Relaxed structures from a DFT study of a Si dangling bond (backed by two Si and one O) near the interface of HfO2 on Si(001)

They can include metastable forms and reference structures, such as a clean host or a free molecule. Learned potentials proposed many of the starting structures, and made any amorphous part.

A reaction's end (H5Hf39O90Si104, net moment 1 μB), relaxed in r2SCAN:
238
Lattice="10.8885 0 0 0 10.8885 0 -0.3885 -0.5417 31.6355" pbc="T T T"
O 1.318 9.409 0.214
O 1.189 4.132 0.277
Si 7.645 8.391 0.378
Si 0.131 10.526 0.412
Si 5.378 10.727 0.425
Si 2.406 3.054 0.538
Si 10.872 5.184 0.648
Si 7.478 3.175 0.736
Si 5.867 4.964 0.726
Si 2.39 8.266 0.68
Si 1.229 1.329 1.698
Si 9.321 9.488 1.697
Si 6.55 1.345 1.846
Si 9.316 4.035 1.939
Si 3.995 4.093 1.913
Si 1.152 6.753 1.945
Si 6.708 6.801 1.892
Si 3.948 9.521 1.873
Si 8.017 -0.012 3.118
Si 2.557 0.024 3.175
Si 10.735 2.619 3.164
Si 2.605 5.447 3.247
Si 5.289 8.13 3.221
Si 10.638 8.159 3.189
Si 5.228 2.66 3.285
Si 8.059 5.482 3.299
Si 9.362 1.31 4.547
Si 1.207 4.035 4.528
Si 1.166 9.526 4.514
Si 6.668 9.522 4.528
Si 3.881 1.324 4.63
Si 6.636 4.07 4.574
Si 3.919 6.809 4.613
Si 9.393 6.817 4.652
Si 5.295 -0.035 5.921
Si 10.71 -0.032 5.922
Si 8.012 2.697 5.909
Si 5.276 5.425 5.949
Si 10.769 5.413 5.927
Si 2.527 8.173 5.915
Si 7.995 8.178 5.944
Si 2.535 2.709 5.953
Si 1.171 1.341 7.286
Si 6.646 1.339 7.289
Si 3.91 4.066 7.315
Si 9.378 4.062 7.265
Si 1.212 6.785 7.308
Si 6.64 6.804 7.288
Si 3.916 9.507 7.273
Si 9.359 9.513 7.316
Si 2.557 -0.013 8.617
Si 10.719 2.711 8.646
Si 8.022 5.437 8.611
Si 5.261 8.144 8.643
Si 7.997 -0.016 8.675
Si 5.283 2.697 8.659
Si 2.565 5.431 8.688
Si 10.718 8.139 8.663
Si 3.892 1.332 10.007
Si 9.369 1.363 10.014
Si 1.186 4.055 10.035
Si 6.666 4.094 9.975
Si 3.942 6.788 10.041
Si 9.36 6.766 10.022
Si 1.219 9.514 9.988
Si 6.607 9.501 10.02
Si -0.124 0.005 11.338
Si 8.024 2.762 11.346
Si 5.232 -0.025 11.38
Si 2.549 2.687 11.395
Si 5.313 5.408 11.379
Si 10.727 5.421 11.405
Si 7.951 8.099 11.36
Si 2.569 8.164 11.367
Si 6.587 1.44 12.627
Si 9.359 9.507 12.586
Si 3.943 4.044 12.726
Si 1.246 6.783 12.726
Si 1.199 1.336 12.795
Si 9.37 4.071 12.796
Si 6.63 6.74 12.809
Si 3.888 9.498 12.791
Si 7.992 0.057 13.81
Si 10.694 8.161 13.959
Si 5.277 2.707 14.135
Si 2.652 5.426 14.096
Si 5.225 8.097 14.144
Si 2.549 -0.018 14.195
Si -0.121 2.738 14.171
Si 8.002 5.382 14.208
Si 6.688 9.607 15.154
Si 9.244 1.333 15.304
Si 9.474 6.779 15.413
Si 1.125 9.432 15.431
Si 1.317 4.105 15.518
Si 3.968 1.316 15.568
Si 6.6 4.035 15.61
Si 3.927 6.737 15.641
Si 8.119 8.356 16.436
Si 10.332 -0.273 16.559
Si 0.344 5.88 16.719
Si 1.988 7.633 16.662
Si 5.558 -0.002 16.753
Si 7.688 2.305 16.792
Si 2.916 2.975 16.894
Si 5.147 5.217 17.107
O 9.185 9.499 17.201
O 6.642 1.119 17.332
O 6.984 7.663 17.33
O 4.034 4.032 17.573
O 10.591 0.444 18.021
H 8.389 2.85 17.98
O 5.006 9.904 17.965
H 2.168 8.064 18.067
O -0.012 5.431 18.229
O 2.353 2.336 18.29
O 5.736 5.773 18.533
Hf 5.973 8.018 19.032
Hf 9.229 10.249 19.307
O 7.714 9.005 19.405
Hf 0.995 1.415 19.464
O 1.671 10.311 19.543
O 3.907 7.905 19.577
Hf 3.675 10.017 19.706
O 10.575 2.858 19.787
O 8.577 6.171 19.844
O 8.086 0.918 19.878
O 4.331 1.078 19.929
O 5.974 3.032 20.026
Hf 10.113 4.879 19.971
Hf 3.942 3.185 20.205
O 10.112 8.763 20.305
Hf 6.828 4.975 20.439
O 2.48 4.574 20.483
O 5.486 9.742 20.623
O 8.503 3.796 20.655
O 6.515 7.148 20.743
O 10.485 0.397 20.784
Hf 6.249 0.909 20.77
O 2.087 1.986 21.071
O 4.814 5.077 21.05
Hf 3.338 6.634 21.136
Hf 8.38 7.871 21.169
Hf 9.21 2.03 21.381
O 0.348 5.301 21.542
Hf 0.858 9.601 21.48
O 1.522 7.667 21.578
O 2.952 10.091 21.638
O 7.621 9.928 21.886
O 7.309 1.96 22.176
O 4.052 2.897 22.241
Hf 1.661 3.831 22.283
O 4.42 7.687 22.33
O 9.14 6.376 22.413
O 6.903 4.976 22.487
O 5.245 0.49 22.646
O -0.225 2.847 22.561
Hf 3.199 0.891 22.747
Hf 5.696 9.136 22.754
O 3.039 5.45 22.932
O 10.186 8.764 22.853
Hf 0.162 6.791 22.999
Hf 5.026 4.547 23.222
O 7.416 7.99 23.242
O 1.075 -0.221 23.265
O 9.222 0.797 23.4
O 2.04 2.284 23.683
Hf 8.622 9.783 23.717
Hf 7.838 6.036 24.014
Hf 0.211 1.503 24.094
Hf 6.788 1.514 24.087
O 0.865 5.064 24.055
O 1.641 7.755 24.345
O 6.024 3.283 24.389
O 6.676 10.381 24.44
O 3.303 -0.225 24.498
O 5.727 6.02 24.512
O 9.937 6.683 24.836
O 4.967 8.623 24.753
Hf 2.624 6.013 24.941
O 3.673 4.257 25.099
O 8.55 4.446 25.208
Hf 1.665 9.601 25.273
O 0.261 2.884 25.548
O 5.121 1.379 25.588
O 8.877 9.643 25.705
O 0.73 0.423 25.802
O 7.998 1.535 25.763
Hf 10.518 4.827 25.765
O 7.654 7.075 25.837
Hf 4.793 10.31 25.895
Hf 5.676 7.287 26.093
Hf 4.362 3.016 26.437
O 1.411 5.688 26.534
O 3.661 6.865 26.476
Hf 9.415 7.796 26.569
O 0.363 8.723 26.745
Hf 7.794 3.31 26.834
O 3.064 9.514 26.793
O 5.933 4.202 26.898
O 6.237 9.229 27.049
Hf 8.017 -0.109 27.31
Hf 0.483 1.851 27.372
O 2.501 2.725 27.374
O 9.771 3.4 27.355
O 9.887 6.013 27.5
O 4.499 0.358 27.94
O 9.826 0.517 27.872
O 7.1 1.725 28.016
Hf 2.33 6.695 28.1
O 6.122 6.758 28.107
O 8.901 8.918 28.217
O 1.438 0.239 28.555
O 3.677 5.311 28.645
O 7.827 4.352 28.734
Hf -0.063 9.742 28.698
O 4.736 2.979 28.79
Hf 3.134 9.955 28.814
Hf 5.859 4.914 28.874
Hf 10.074 4.648 29.014
O 1.654 8.484 29.021
O 0.521 3.007 29.103
O 6.947 -0.419 29.192
Hf 2.493 3.656 29.194
O 1.183 5.406 29.16
O 4.399 8.473 29.248
Hf 6.381 8.503 29.176
Hf 5.644 1.191 29.281
O 7.5 7.369 30.487
O 10.204 10.266 30.521
O 4.446 -0.01 30.651
O 2.75 2.385 30.728
O 5.39 4.872 30.805
H 7.307 2.295 30.894
O 9.771 5.116 30.918
H 3.268 5.127 31.05
H 2.535 5.199 31.199
O 6.101 9.033 31.576

A reaction's end (H5Hf39O90Si104, net moment 1 μB), relaxed in r2SCAN:
238
Lattice="10.8885 0 0 0 10.8885 0 -0.3885 -0.5417 31.6355" pbc="T T T"
O 1.336 9.373 0.176
O 1.193 4.156 0.277
Si 7.621 8.405 0.369
Si 0.152 10.489 0.405
Si 5.36 10.729 0.424
Si 2.404 3.077 0.535
Si 10.87 5.199 0.648
Si 7.519 3.075 0.719
Si 5.885 4.809 0.697
Si 2.402 8.235 0.686
H 5.185 6.991 0.914
Si 1.224 1.329 1.678
Si 9.323 9.469 1.694
Si 6.498 6.857 1.771
Si 6.544 1.311 1.869
Si 9.302 4.041 1.926
Si 3.99 4.083 1.926
Si 3.933 9.518 1.887
Si 1.151 6.754 1.961
Si 8.027 -0.031 3.13
Si 2.541 0.029 3.171
Si 10.733 2.628 3.153
Si 10.628 8.149 3.196
Si 5.22 2.642 3.292
Si 2.612 5.459 3.257
Si 7.989 5.468 3.26
Si 5.29 8.196 3.292
Si 9.36 1.32 4.542
Si 1.206 4.039 4.526
Si 1.15 9.531 4.517
Si 3.865 1.317 4.635
Si 6.61 4.067 4.576
Si 3.914 6.827 4.63
Si 9.344 6.806 4.622
Si 6.686 9.548 4.582
Si 5.286 -0.019 5.944
Si 10.7 -0.025 5.926
Si 8.003 2.702 5.906
Si 10.743 5.415 5.909
Si 2.51 8.182 5.924
Si 2.527 2.711 5.956
Si 5.265 5.431 5.958
Si 7.996 8.172 5.963
Si 1.164 1.344 7.291
Si 6.638 1.355 7.302
Si 3.899 4.07 7.32
Si 9.368 4.064 7.263
Si 1.188 6.787 7.302
Si 6.632 6.803 7.298
Si 3.905 9.51 7.282
Si 9.357 9.516 7.324
Si 2.549 -0.009 8.625
Si 10.71 2.715 8.647
Si 8.015 5.438 8.617
Si 5.252 8.146 8.65
Si 7.988 -0.013 8.678
Si 5.275 2.708 8.67
Si 2.547 5.435 8.685
Si 10.712 8.143 8.672
Si 3.884 1.337 10.014
Si 9.36 1.365 10.017
Si 1.175 4.059 10.037
Si 6.659 4.1 9.985
Si 3.928 6.79 10.042
Si 9.351 6.769 10.028
Si 1.213 9.516 9.996
Si 6.597 9.504 10.024
Si -0.133 0.007 11.343
Si 5.223 -0.022 11.385
Si 2.539 2.692 11.399
Si 8.016 2.763 11.352
Si 5.302 5.413 11.384
Si 10.718 5.424 11.41
Si 7.941 8.102 11.365
Si 2.561 8.166 11.373
Si 6.579 1.441 12.631
Si 9.351 9.509 12.59
Si 3.934 4.047 12.731
Si 1.238 6.784 12.731
Si 1.191 1.339 12.799
Si 9.362 4.073 12.8
Si 6.62 6.744 12.813
Si 3.881 9.5 12.796
Si 7.985 0.059 13.813
Si 10.685 8.162 13.963
Si 5.268 2.709 14.139
Si 2.644 5.429 14.102
Si 2.54 -0.016 14.199
Si -0.129 2.741 14.176
Si 7.993 5.384 14.211
Si 5.216 8.099 14.15
Si 6.681 9.608 15.158
Si 9.236 1.334 15.308
Si 9.466 6.78 15.418
Si 1.117 9.433 15.435
Si 1.31 4.106 15.524
Si 3.96 1.317 15.572
Si 6.592 4.036 15.613
Si 3.919 6.739 15.647
Si 8.111 8.355 16.439
Si 10.324 -0.273 16.562
Si 0.336 5.88 16.726
Si 1.98 7.634 16.667
Si 5.551 -0.001 16.755
Si 7.679 2.306 16.795
Si 2.91 2.977 16.898
Si 5.141 5.218 17.111
O 9.177 9.499 17.204
O 6.634 1.121 17.336
O 6.974 7.662 17.331
O 4.028 4.032 17.579
O 10.583 0.442 18.024
H 8.38 2.852 17.983
O 5 9.903 17.966
H 2.159 8.067 18.071
O -0.017 5.431 18.236
O 2.348 2.337 18.294
O 5.731 5.771 18.538
Hf 5.969 8.014 19.036
Hf 9.222 10.246 19.31
O 7.711 8.997 19.405
Hf 0.988 1.413 19.465
O 1.666 10.309 19.542
O 3.903 7.902 19.578
Hf 3.67 10.013 19.705
O 10.568 2.855 19.786
O 8.571 6.165 19.846
O 8.079 0.915 19.881
O 4.323 1.076 19.93
O 5.968 3.028 20.029
Hf 10.109 4.875 19.977
Hf 3.934 3.183 20.203
O 10.11 8.758 20.305
Hf 6.824 4.971 20.444
O 2.475 4.573 20.485
O 5.484 9.741 20.622
O 8.498 3.792 20.66
O 6.512 7.144 20.748
O 10.48 0.393 20.786
Hf 6.24 0.912 20.77
O 2.08 1.983 21.072
O 4.81 5.074 21.053
Hf 3.333 6.632 21.138
Hf 8.379 7.864 21.171
Hf 9.204 2.025 21.383
O 0.346 5.296 21.549
Hf 0.854 9.596 21.479
O 1.518 7.663 21.58
O 2.946 10.086 21.635
O 7.624 9.914 21.883
O 7.302 1.958 22.181
O 4.043 2.896 22.239
Hf 1.662 3.828 22.288
O 4.416 7.685 22.329
O 9.139 6.368 22.416
O 6.898 4.961 22.494
O 5.24 0.486 22.643
O -0.227 2.845 22.559
Hf 3.195 0.885 22.745
Hf 5.697 9.129 22.75
O 3.035 5.453 22.936
O 10.185 8.757 22.854
Hf 0.162 6.786 23.003
Hf 5.016 4.546 23.223
O 7.416 7.982 23.245
O 1.07 -0.225 23.262
O 9.217 0.791 23.396
O 2.038 2.278 23.685
Hf 8.62 9.775 23.716
Hf 7.837 6.028 24.015
Hf 0.205 1.501 24.089
Hf 6.783 1.504 24.091
O 0.868 5.063 24.064
O 1.641 7.75 24.349
O 5.989 3.265 24.403
O 6.672 10.371 24.429
O 3.299 -0.232 24.494
O 5.728 6.013 24.512
O 9.938 6.68 24.84
O 4.964 8.606 24.753
Hf 2.624 6.014 24.956
O 3.668 4.26 25.093
O 8.553 4.44 25.207
Hf 1.655 9.598 25.268
O 0.25 2.883 25.538
O 5.132 1.351 25.59
O 8.863 9.637 25.705
O 0.723 0.422 25.797
O 7.999 1.532 25.761
Hf 10.523 4.829 25.77
O 7.654 7.06 25.843
Hf 4.783 10.29 25.893
Hf 5.679 7.275 26.098
Hf 4.385 3.007 26.407
O 3.67 6.843 26.503
O 1.419 5.682 26.554
Hf 9.41 7.793 26.574
O 0.347 8.734 26.733
Hf 7.805 3.309 26.836
O 3.052 9.504 26.787
O 5.944 4.209 26.888
O 6.229 9.216 27.047
Hf 8.011 -0.11 27.307
O 2.502 2.719 27.336
Hf 0.481 1.849 27.36
O 9.781 3.402 27.354
O 9.898 6.014 27.511
O 4.494 0.341 27.938
O 9.819 0.519 27.868
O 7.094 1.728 28.012
Hf 2.345 6.691 28.134
O 6.122 6.754 28.115
O 8.896 8.921 28.217
O 1.434 0.243 28.554
O 4.722 2.967 28.731
O 7.839 4.347 28.727
O 3.686 5.321 28.729
Hf -0.072 9.743 28.693
Hf 3.121 9.953 28.807
Hf 5.868 4.903 28.864
Hf 10.09 4.645 29.019
O 1.64 8.484 29.003
O 0.531 2.995 29.096
O 6.934 -0.416 29.179
Hf 2.507 3.64 29.154
O 1.202 5.387 29.181
O 4.379 8.466 29.245
Hf 6.364 8.505 29.175
Hf 5.635 1.189 29.272
O 7.485 7.376 30.481
O 10.207 10.25 30.522
O 4.429 0.001 30.652
O 2.779 2.447 30.736
O 5.462 4.736 30.791
H 7.377 2.166 30.891
O 9.773 5.129 30.916
H 2.642 7.031 31.146
O 6.104 9.067 31.552

A reaction's end (H5Hf39O90Si104, net moment 1 μB), relaxed in r2SCAN:
238
Lattice="10.8885 0 0 0 10.8885 0 -0.3885 -0.5417 31.6355" pbc="T T T"
O 1.318 9.405 0.215
O 1.188 4.129 0.277
Si 7.646 8.389 0.379
Si 0.132 10.523 0.413
Si 5.379 10.725 0.426
Si 2.406 3.052 0.538
Si 10.871 5.181 0.649
Si 7.477 3.173 0.735
Si 5.867 4.962 0.727
Si 2.391 8.262 0.681
Si 1.229 1.326 1.698
Si 9.321 9.486 1.698
Si 6.551 1.343 1.847
Si 9.316 4.032 1.94
Si 3.995 4.09 1.913
Si 1.152 6.751 1.946
Si 6.708 6.799 1.893
Si 3.948 9.518 1.873
Si 8.018 -0.015 3.118
Si 2.558 0.021 3.176
Si 10.734 2.616 3.164
Si 2.605 5.445 3.248
Si 5.29 8.128 3.221
Si 10.638 8.156 3.189
Si 5.228 2.658 3.285
Si 8.059 5.479 3.3
Si 9.362 1.307 4.548
Si 1.207 4.033 4.529
Si 1.166 9.523 4.515
Si 6.669 9.52 4.528
Si 3.882 1.321 4.63
Si 6.636 4.067 4.574
Si 3.919 6.807 4.614
Si 9.394 6.814 4.653
Si 5.296 -0.037 5.921
Si 10.71 -0.035 5.923
Si 8.012 2.694 5.91
Si 5.276 5.423 5.95
Si 10.77 5.41 5.928
Si 2.527 8.171 5.916
Si 7.995 8.176 5.945
Si 2.536 2.707 5.953
Si 1.172 1.339 7.286
Si 6.647 1.336 7.29
Si 3.91 4.064 7.315
Si 9.378 4.059 7.265
Si 1.212 6.782 7.308
Si 6.641 6.802 7.288
Si 3.916 9.504 7.273
Si 9.36 9.511 7.316
Si 2.558 -0.016 8.618
Si 10.72 2.709 8.646
Si 8.022 5.435 8.612
Si 5.262 8.142 8.644
Si 7.998 -0.018 8.676
Si 5.284 2.694 8.659
Si 2.565 5.428 8.689
Si 10.719 8.137 8.663
Si 3.893 1.33 10.008
Si 9.37 1.361 10.014
Si 1.186 4.052 10.035
Si 6.667 4.091 9.976
Si 3.942 6.786 10.041
Si 9.36 6.763 10.023
Si 1.22 9.511 9.989
Si 6.607 9.499 10.02
Si -0.123 0.002 11.339
Si 8.024 2.759 11.347
Si 5.233 -0.027 11.38
Si 2.55 2.685 11.395
Si 5.313 5.406 11.379
Si 10.727 5.418 11.406
Si 7.951 8.097 11.361
Si 2.569 8.161 11.367
Si 6.587 1.437 12.627
Si 9.36 9.504 12.586
Si 3.944 4.042 12.727
Si 1.247 6.78 12.726
Si 1.2 1.333 12.796
Si 9.371 4.069 12.796
Si 6.63 6.738 12.809
Si 3.889 9.495 12.792
Si 7.993 0.055 13.81
Si 10.695 8.159 13.959
Si 5.278 2.705 14.136
Si 2.652 5.424 14.097
Si 5.226 8.094 14.144
Si 2.549 -0.02 14.196
Si -0.12 2.736 14.171
Si 8.003 5.379 14.209
Si 6.689 9.604 15.155
Si 9.245 1.33 15.304
Si 9.475 6.777 15.414
Si 1.126 9.43 15.432
Si 1.318 4.102 15.519
Si 3.969 1.314 15.569
Si 6.601 4.032 15.611
Si 3.928 6.734 15.641
Si 8.12 8.353 16.436
Si 10.333 -0.276 16.56
Si 0.344 5.877 16.72
Si 1.989 7.63 16.663
Si 5.559 -0.005 16.753
Si 7.688 2.302 16.792
Si 2.917 2.973 16.895
Si 5.148 5.215 17.107
O 9.186 9.497 17.202
O 6.643 1.116 17.333
O 6.985 7.661 17.331
O 4.035 4.03 17.573
O 10.592 0.441 18.022
H 8.39 2.846 17.981
O 5.007 9.901 17.966
H 2.171 8.062 18.066
O -0.012 5.429 18.23
O 2.354 2.334 18.291
O 5.736 5.771 18.534
Hf 5.974 8.016 19.033
Hf 9.229 10.247 19.307
O 7.715 9.002 19.406
Hf 0.995 1.413 19.465
O 1.671 10.308 19.544
O 3.908 7.903 19.578
Hf 3.675 10.014 19.707
O 10.576 2.856 19.788
O 8.577 6.169 19.845
O 8.087 0.916 19.878
O 4.332 1.075 19.93
O 5.975 3.03 20.027
Hf 10.113 4.877 19.971
Hf 3.942 3.183 20.206
O 10.113 8.76 20.305
Hf 6.828 4.973 20.439
O 2.481 4.571 20.484
O 5.487 9.74 20.624
O 8.503 3.793 20.656
O 6.516 7.146 20.744
O 10.486 0.394 20.785
Hf 6.25 0.906 20.771
O 2.088 1.983 21.072
O 4.815 5.075 21.051
Hf 3.338 6.632 21.137
Hf 8.381 7.868 21.17
Hf 9.21 2.027 21.382
O 0.348 5.299 21.543
Hf 0.859 9.598 21.481
O 1.523 7.665 21.579
O 2.952 10.088 21.638
O 7.621 9.925 21.887
O 7.31 1.958 22.177
O 4.053 2.895 22.242
Hf 1.661 3.828 22.284
O 4.42 7.685 22.331
O 9.14 6.373 22.414
O 6.903 4.974 22.488
O 5.246 0.487 22.647
O -0.224 2.845 22.562
Hf 3.2 0.888 22.747
Hf 5.697 9.133 22.754
O 3.039 5.448 22.933
O 10.185 8.761 22.852
Hf 0.162 6.788 23
Hf 5.027 4.545 23.224
O 7.417 7.988 23.242
O 1.075 -0.224 23.266
O 9.222 0.795 23.4
O 2.041 2.281 23.684
Hf 8.622 9.78 23.717
Hf 7.838 6.034 24.015
Hf 0.212 1.5 24.095
Hf 6.788 1.512 24.088
O 0.865 5.062 24.056
O 1.641 7.753 24.346
O 6.027 3.281 24.39
O 6.677 10.379 24.441
O 3.303 -0.227 24.498
O 5.727 6.019 24.513
O 9.937 6.68 24.837
O 4.968 8.621 24.753
Hf 2.624 6.01 24.942
O 3.673 4.253 25.101
O 8.55 4.444 25.208
Hf 1.666 9.598 25.274
O 0.261 2.882 25.549
O 5.12 1.378 25.587
O 8.879 9.641 25.706
O 0.73 0.42 25.803
O 7.999 1.533 25.764
Hf 10.518 4.824 25.765
O 7.654 7.073 25.838
Hf 4.793 10.309 25.895
Hf 5.676 7.286 26.094
Hf 4.361 3.013 26.439
O 1.411 5.685 26.534
O 3.661 6.863 26.476
Hf 9.415 7.794 26.57
O 0.364 8.72 26.747
Hf 7.793 3.308 26.834
O 3.065 9.512 26.793
O 5.932 4.2 26.9
O 6.238 9.229 27.049
Hf 8.017 -0.111 27.311
Hf 0.483 1.849 27.373
O 2.501 2.723 27.376
O 9.77 3.398 27.355
O 9.887 6.01 27.501
O 4.499 0.358 27.94
O 9.826 0.514 27.873
O 7.099 1.723 28.015
Hf 2.329 6.692 28.1
O 6.122 6.756 28.108
O 8.9 8.915 28.217
O 1.438 0.237 28.555
O 3.677 5.309 28.644
O 7.826 4.35 28.735
Hf -0.063 9.739 28.698
O 4.736 2.977 28.793
Hf 3.135 9.953 28.815
Hf 5.858 4.913 28.875
Hf 10.072 4.646 29.015
O 1.656 8.482 29.022
O 0.52 3.005 29.104
O 6.948 -0.42 29.192
Hf 2.491 3.655 29.196
O 1.182 5.405 29.162
O 4.402 8.474 29.248
Hf 6.384 8.502 29.176
Hf 5.644 1.189 29.282
O 7.501 7.367 30.488
O 10.205 10.262 30.521
O 4.446 -0.012 30.652
O 2.748 2.381 30.728
O 5.387 4.872 30.806
H 7.306 2.293 30.893
O 9.77 5.113 30.919
H 3.264 5.117 31.053
H 2.53 5.194 31.194
O 6.102 9.031 31.577

A reaction's end (H5Hf39O90Si104, net moment 1 μB), relaxed in r2SCAN:
238
Lattice="10.8885 0 0 0 10.8885 0 -0.3885 -0.5417 31.6355" pbc="T T T"
O 1.122 4.085 0.241
O 1.315 9.351 0.168
Si 7.639 8.392 0.375
Si 0.152 10.486 0.399
Si 5.354 10.714 0.415
Si 2.373 3.057 0.523
Si 10.858 5.179 0.639
Si 7.533 3.132 0.718
Si 5.973 4.941 0.705
H 3.58 5.393 0.702
Si 2.387 8.217 0.671
Si 1.234 1.306 1.685
Si 9.316 9.488 1.691
Si 6.53 1.344 1.826
Si 3.916 4.274 1.776
Si 6.713 6.8 1.898
Si 3.925 9.499 1.865
Si 9.323 4.028 1.951
Si 1.139 6.738 1.955
Si 7.999 -0.016 3.109
Si 2.553 0.012 3.171
Si 10.74 2.6 3.159
Si 5.217 2.698 3.238
Si 5.271 8.118 3.217
Si 10.625 8.152 3.182
Si 2.557 5.446 3.302
Si 8.059 5.478 3.303
Si 9.346 1.306 4.537
Si 1.151 9.523 4.511
Si 6.655 9.514 4.519
Si 3.878 1.345 4.594
Si 1.187 4.01 4.555
Si 6.616 4.077 4.56
Si 3.901 6.811 4.626
Si 9.389 6.815 4.654
Si 5.285 -0.026 5.899
Si 10.694 -0.036 5.917
Si 7.992 2.695 5.895
Si 10.753 5.406 5.936
Si 2.512 8.178 5.92
Si 7.984 8.174 5.941
Si 2.531 2.693 5.958
Si 5.262 5.423 5.95
Si 1.161 1.33 7.285
Si 6.635 1.336 7.28
Si 3.901 4.059 7.314
Si 9.356 4.057 7.263
Si 1.202 6.779 7.309
Si 6.63 6.801 7.286
Si 3.905 9.517 7.264
Si 9.348 9.508 7.313
Si 2.547 -0.018 8.62
Si 10.707 2.707 8.639
Si 8.007 5.434 8.612
Si 5.25 8.146 8.634
Si 7.986 -0.019 8.67
Si 5.275 2.691 8.657
Si 2.556 5.425 8.687
Si 10.707 8.134 8.661
Si 3.882 1.329 10.006
Si 9.36 1.358 10.009
Si 1.174 4.05 10.03
Si 6.656 4.088 9.976
Si 3.934 6.786 10.035
Si 9.349 6.761 10.021
Si 1.21 9.506 9.987
Si 6.597 9.498 10.015
Si -0.133 0 11.335
Si 8.016 2.757 11.344
Si 5.223 -0.029 11.377
Si 2.539 2.684 11.392
Si 5.303 5.406 11.376
Si 10.718 5.416 11.403
Si 7.941 8.096 11.357
Si 2.56 8.157 11.365
Si 6.579 1.434 12.624
Si 9.351 9.502 12.583
Si 3.934 4.041 12.723
Si 1.239 6.776 12.724
Si 1.191 1.331 12.793
Si 9.363 4.066 12.793
Si 6.622 6.736 12.806
Si 3.881 9.492 12.788
Si 7.986 0.053 13.807
Si 10.687 8.155 13.956
Si 5.269 2.703 14.131
Si 2.645 5.421 14.096
Si 5.218 8.092 14.142
Si 2.541 -0.023 14.191
Si -0.128 2.734 14.169
Si 7.995 5.377 14.205
Si 6.683 9.601 15.151
Si 9.238 1.327 15.302
Si 9.469 6.772 15.412
Si 1.119 9.426 15.428
Si 1.311 4.099 15.518
Si 3.962 1.311 15.564
Si 6.594 4.029 15.606
Si 3.922 6.732 15.64
Si 8.114 8.35 16.432
Si 10.327 -0.279 16.556
Si 5.553 -0.008 16.749
Si 0.339 5.873 16.72
Si 1.983 7.628 16.661
Si 7.681 2.3 16.789
Si 2.913 2.97 16.892
Si 5.144 5.211 17.105
O 9.181 9.493 17.198
O 6.635 1.114 17.33
O 6.979 7.657 17.326
O 4.031 4.026 17.571
O 10.59 0.435 18.018
H 8.382 2.845 17.978
O 5.003 9.896 17.96
H 2.164 8.061 18.064
O -0.013 5.425 18.231
O 2.352 2.33 18.288
O 5.736 5.764 18.531
Hf 5.974 8.009 19.031
Hf 9.229 10.238 19.305
O 7.718 8.99 19.402
Hf 0.995 1.405 19.461
O 1.671 10.301 19.538
O 3.907 7.896 19.575
Hf 3.675 10.006 19.701
O 10.576 2.849 19.782
O 8.579 6.159 19.844
O 8.086 0.907 19.874
O 4.329 1.069 19.925
O 5.974 3.021 20.023
Hf 10.117 4.869 19.973
Hf 3.941 3.177 20.2
O 10.115 8.751 20.305
Hf 6.83 4.965 20.436
O 2.482 4.566 20.482
O 5.49 9.734 20.616
O 8.505 3.785 20.652
O 6.518 7.137 20.741
O 10.486 0.386 20.781
Hf 6.248 0.905 20.763
O 4.817 5.067 21.048
O 2.087 1.977 21.067
Hf 3.34 6.625 21.135
Hf 8.384 7.857 21.168
Hf 9.211 2.019 21.377
O 0.353 5.289 21.547
Hf 0.861 9.59 21.476
O 1.525 7.657 21.579
O 2.954 10.079 21.632
O 7.628 9.91 21.881
O 7.311 1.951 22.172
O 4.051 2.89 22.236
Hf 1.668 3.821 22.285
O 4.425 7.678 22.325
O 9.147 6.364 22.415
O 6.906 4.962 22.485
O 5.248 0.481 22.637
O -0.221 2.837 22.556
Hf 3.202 0.88 22.74
Hf 5.703 9.125 22.746
O 3.043 5.444 22.934
O 10.193 8.752 22.856
Hf 0.17 6.779 23.002
Hf 5.027 4.539 23.218
O 7.42 7.976 23.24
O 1.078 -0.23 23.257
O 9.222 0.785 23.396
O 2.044 2.271 23.681
Hf 8.626 9.768 23.714
Hf 7.845 6.022 24.013
Hf 0.213 1.493 24.087
Hf 6.792 1.499 24.083
O 0.874 5.055 24.063
O 1.651 7.74 24.348
O 6.015 3.264 24.386
O 6.675 10.365 24.429
O 3.308 -0.239 24.487
O 5.734 6.005 24.51
O 4.969 8.601 24.748
O 9.945 6.671 24.839
Hf 2.631 6.002 24.955
O 3.677 4.245 25.091
O 8.559 4.434 25.207
Hf 1.665 9.59 25.265
O 0.262 2.876 25.539
O 5.131 1.355 25.577
O 8.868 9.63 25.703
O 0.734 0.415 25.792
O 8.002 1.52 25.759
Hf 10.528 4.82 25.77
O 7.661 7.059 25.836
Hf 4.795 10.289 25.885
Hf 5.684 7.271 26.092
Hf 4.38 2.998 26.415
O 3.677 6.834 26.499
O 1.426 5.671 26.554
Hf 9.419 7.786 26.571
O 0.355 8.727 26.729
Hf 7.807 3.297 26.832
O 3.065 9.499 26.78
O 5.944 4.188 26.888
O 6.238 9.214 27.045
Hf 8.019 -0.123 27.308
Hf 0.487 1.841 27.36
O 2.514 2.713 27.352
O 9.783 3.394 27.351
O 9.904 6.007 27.51
O 4.502 0.343 27.929
O 9.827 0.51 27.864
O 7.1 1.712 28.012
Hf 2.353 6.68 28.134
O 6.136 6.745 28.105
O 8.905 8.912 28.215
O 1.443 0.233 28.546
O 7.842 4.336 28.723
O 3.692 5.306 28.716
Hf -0.062 9.736 28.69
O 4.739 2.964 28.773
Hf 3.132 9.944 28.801
Hf 5.875 4.899 28.864
Hf 10.093 4.638 29.019
O 1.649 8.479 28.999
O 0.534 2.991 29.088
O 6.942 -0.433 29.189
Hf 2.51 3.633 29.171
O 1.207 5.382 29.189
O 4.385 8.448 29.228
Hf 6.37 8.49 29.172
Hf 5.642 1.176 29.272
O 7.497 7.372 30.486
O 10.213 10.257 30.516
O 4.427 -0.031 30.634
O 2.756 2.402 30.729
O 5.477 4.844 30.796
H 7.381 2.256 30.882
O 9.756 5.126 30.913
H 2.64 7.035 31.128
O 6.082 9.022 31.574
